Relaxed structures: Fm-3m RbF(100) on R-3m Ba3Nb2O8(01-12)

6 cells of RbF(100) on 2 of Ba3Nb2O8(01-12), with [011] along [01-1-1]; the film is strained by +1.3% and +0.2% in the plane and +0.0% along its normal. The learned potential PET-MAD placed the film on the substrate, for up to three pairs of terminations. DFT then relaxed up to 6 Å on each side of the interface, with the rest of the substrate held and the rest of the film rigid, and the same atoms of each slab alone.

The interface (24 Ba, 42 F, 16 Nb, 64 O and 42 Rb atoms), relaxed in r2SCAN+rVV10:
188
Lattice="0 7.9162 0 -12.0121 0 0 0 0 51.2" pbc="T T F"
O -6.554 5.894 6.668
O -0.548 5.894 6.668
Ba -8.877 4.947 7.244
Ba -2.871 4.947 7.244
O -6.55 0.85 7.635
O -0.544 0.85 7.635
Nb -6.055 7.051 8.001
Nb -0.049 7.051 8.001
O -10.221 6.821 8.469
O -4.215 6.821 8.469
O -10.353 3.398 8.833
O -4.347 3.398 8.833
O -7.542 3.591 8.964
O -1.536 3.591 8.964
Ba -8.752 1.135 9.111
Ba -2.746 1.135 9.111
O -7.221 6.671 9.412
O -1.215 6.671 9.412
Nb -11.928 3.256 9.816
Nb -5.923 3.256 9.816
O -6.07 1.651 10.714
O -0.064 1.651 10.714
Ba -8.991 5.156 10.859
Ba -2.985 5.156 10.859
O -11.775 4.549 11.132
O -5.769 4.549 11.132
O -9.079 7.822 11.469
O -3.073 7.822 11.469
Ba -6.01 7.215 11.824
Ba -0.004 7.215 11.824
O -8.968 2.883 12.024
O -2.962 2.883 12.024
Nb -9.009 1.216 12.789
Nb -3.003 1.216 12.789
O -10.517 5.683 13.502
O -7.501 5.683 13.502
O -4.511 5.683 13.502
O -1.495 5.683 13.502
Ba -6.006 3.359 13.674
Ba 0 3.359 13.674
O -10.517 1.036 13.846
O -7.501 1.036 13.846
O -4.511 1.036 13.846
O -1.495 1.036 13.846
Nb -9.009 5.503 14.558
Nb -3.003 5.503 14.558
O -9.009 3.849 15.364
O -3.003 3.849 15.364
Ba -6.006 7.45 15.538
Ba 0 7.45 15.538
O -9.009 6.827 15.85
O -3.003 6.827 15.85
O -6.006 2.17 16.174
O 0 2.17 16.174
Ba -9.009 1.547 16.485
Ba -3.003 1.547 16.485
O -6.006 5.148 16.659
O 0 5.148 16.659
Nb -6.006 3.494 17.465
Nb 0 3.494 17.465
O -10.504 0.045 18.177
O -7.514 0.045 18.177
O -4.498 0.045 18.177
O -1.508 0.045 18.177
Ba -9.009 5.638 18.35
Ba -3.003 5.638 18.35
O -10.504 3.314 18.522
O -7.514 3.314 18.522
O -4.498 3.314 18.522
O -1.508 3.314 18.522
Nb -6.006 7.781 19.234
Nb 0 7.781 19.234
O -0.009 6.098 19.948
O -6.054 6.148 20.067
Ba -8.988 1.746 20.231
Ba -3.033 1.829 20.192
O -6.009 1.208 20.504
O -11.868 1.158 20.577
O -9.221 4.431 20.91
O -3.124 4.471 20.882
Ba -12.005 3.878 21.135
O -2.863 7.399 21.233
Ba -6.056 3.833 21.252
O -8.998 7.334 21.55
Nb -3.009 5.809 22.153
Nb -9.06 5.646 22.303
O -7.917 2.233 22.627
O -1.58 2.321 22.671
Ba -6.289 7.828 22.834
O -1.403 5.505 23.029
Ba -0.079 7.892 22.975
O -4.671 2.138 23.065
O -7.411 5.354 23.096
O -4.582 5.694 23.133
O -10.615 5.476 23.314
Nb -2.975 1.925 23.84
O -10.653 1.984 24.145
Nb -8.75 1.96 24.277
O -2.547 0.248 24.435
O -8.055 0.329 24.754
Ba -0.296 4.038 24.836
Ba -5.653 4.177 24.916
O -2.892 3.215 25.145
O -8.07 3.223 25.412
F -0.64 5.238 27.086
F -5.08 5.279 27.158
Rb -2.864 7.587 27.195
Rb -7.031 7.475 27.377
Rb -10.822 7.425 27.554
F -4.924 1.57 27.669
F -0.784 1.604 27.69
Rb -10.609 3.376 27.844
Rb -2.879 3.459 27.823
F -8.939 1.345 28.021
Rb -7.091 3.341 27.984
F -8.902 5.494 27.958
F -2.859 7.33 30.327
Rb -4.86 1.408 30.462
Rb -0.882 1.432 30.463
F -10.886 3.438 30.541
Rb -4.901 5.435 30.458
Rb -0.856 5.407 30.484
F -10.95 7.368 30.482
F -6.826 7.384 30.508
Rb -8.881 1.372 30.638
F -6.856 3.43 30.631
F -2.881 3.471 30.553
Rb -8.87 5.474 30.592
F -8.881 1.446 33.313
F -4.877 1.446 33.313
F -0.873 1.446 33.313
Rb -10.883 3.425 33.313
Rb -6.879 3.425 33.313
Rb -2.875 3.425 33.313
F -8.881 5.404 33.313
F -4.877 5.404 33.313
F -0.873 5.404 33.313
Rb -10.883 7.383 33.313
Rb -6.879 7.383 33.313
Rb -2.875 7.383 33.313
Rb -8.881 1.446 36.106
Rb -4.877 1.446 36.106
Rb -0.873 1.446 36.106
F -10.883 3.425 36.106
F -6.879 3.425 36.106
F -2.875 3.425 36.106
Rb -8.881 5.404 36.106
Rb -4.877 5.404 36.106
Rb -0.873 5.404 36.106
F -10.883 7.383 36.106
F -6.879 7.383 36.106
F -2.875 7.383 36.106
F -8.881 1.446 38.899
F -4.877 1.446 38.899
F -0.873 1.446 38.899
Rb -10.883 3.425 38.899
Rb -6.879 3.425 38.899
Rb -2.875 3.425 38.899
F -8.881 5.404 38.899
F -4.877 5.404 38.899
F -0.873 5.404 38.899
Rb -10.883 7.383 38.899
Rb -6.879 7.383 38.899
Rb -2.875 7.383 38.899
Rb -8.871 1.455 41.69
Rb -4.867 1.455 41.69
Rb -0.863 1.455 41.69
F -10.883 3.429 41.72
F -6.88 3.429 41.72
F -2.875 3.429 41.72
Rb -8.871 5.413 41.69
Rb -4.867 5.413 41.69
Rb -0.863 5.413 41.69
F -10.883 7.387 41.72
F -6.88 7.387 41.72
F -2.875 7.387 41.72
F -8.881 1.445 44.436
F -4.877 1.445 44.436
F -0.873 1.445 44.436
F -8.881 5.403 44.436
F -4.877 5.403 44.436
F -0.873 5.403 44.436
Rb -10.883 3.426 44.488
Rb -6.879 3.426 44.488
Rb -2.874 3.426 44.488
Rb -10.883 7.384 44.488
Rb -6.879 7.384 44.488
Rb -2.874 7.384 44.488

The strained slab of Fm-3m RbF(100) alone (42 F and 42 Rb atoms), relaxed in r2SCAN+rVV10:
84
Lattice="0 7.9162 0 -12.0121 0 0 0 0 30.24" pbc="T T F"
Rb -10.889 3.43 6.736
Rb -6.885 3.43 6.736
Rb -2.881 3.43 6.736
Rb -10.889 7.388 6.736
Rb -6.885 7.388 6.736
Rb -2.881 7.388 6.736
F -8.888 1.451 6.79
F -4.883 1.451 6.79
F -0.88 1.451 6.79
F -8.888 5.409 6.79
F -4.883 5.409 6.79
F -0.88 5.409 6.79
Rb -8.887 1.451 9.541
Rb -4.883 1.451 9.541
Rb -0.879 1.451 9.541
F -10.89 3.431 9.511
F -6.886 3.431 9.511
F -2.882 3.431 9.511
Rb -8.887 5.409 9.541
Rb -4.883 5.409 9.541
Rb -0.879 5.409 9.541
F -10.89 7.389 9.511
F -6.886 7.389 9.511
F -2.882 7.389 9.511
F -8.886 1.45 12.329
F -4.883 1.45 12.329
F -0.878 1.45 12.329
Rb -10.889 3.429 12.329
Rb -6.885 3.429 12.329
Rb -2.881 3.429 12.329
F -8.886 5.408 12.329
F -4.883 5.408 12.329
F -0.878 5.408 12.329
Rb -10.889 7.387 12.329
Rb -6.885 7.387 12.329
Rb -2.881 7.387 12.329
Rb -8.886 1.45 15.122
Rb -4.883 1.45 15.122
Rb -0.878 1.45 15.122
F -10.889 3.429 15.122
F -6.885 3.429 15.122
F -2.881 3.429 15.122
Rb -8.886 5.408 15.122
Rb -4.883 5.408 15.122
Rb -0.878 5.408 15.122
F -10.889 7.387 15.122
F -6.885 7.387 15.122
F -2.881 7.387 15.122
F -8.886 1.45 17.915
F -4.883 1.45 17.915
F -0.878 1.45 17.915
Rb -10.889 3.429 17.915
Rb -6.885 3.429 17.915
Rb -2.881 3.429 17.915
F -8.886 5.408 17.915
F -4.883 5.408 17.915
F -0.878 5.408 17.915
Rb -10.889 7.387 17.915
Rb -6.885 7.387 17.915
Rb -2.881 7.387 17.915
Rb -8.877 1.458 20.705
Rb -4.872 1.458 20.705
Rb -0.868 1.458 20.705
F -10.889 3.433 20.735
F -6.885 3.433 20.735
F -2.881 3.433 20.735
Rb -8.877 5.416 20.705
Rb -4.872 5.416 20.705
Rb -0.868 5.416 20.705
F -10.889 7.391 20.735
F -6.885 7.391 20.735
F -2.881 7.391 20.735
F -8.887 1.449 23.451
F -4.883 1.449 23.451
F -0.879 1.449 23.451
Rb -10.888 3.429 23.504
Rb -6.884 3.429 23.504
Rb -2.88 3.429 23.504
F -8.887 5.407 23.451
F -4.883 5.407 23.451
F -0.879 5.407 23.451
Rb -10.888 7.388 23.504
Rb -6.884 7.388 23.504
Rb -2.88 7.388 23.504
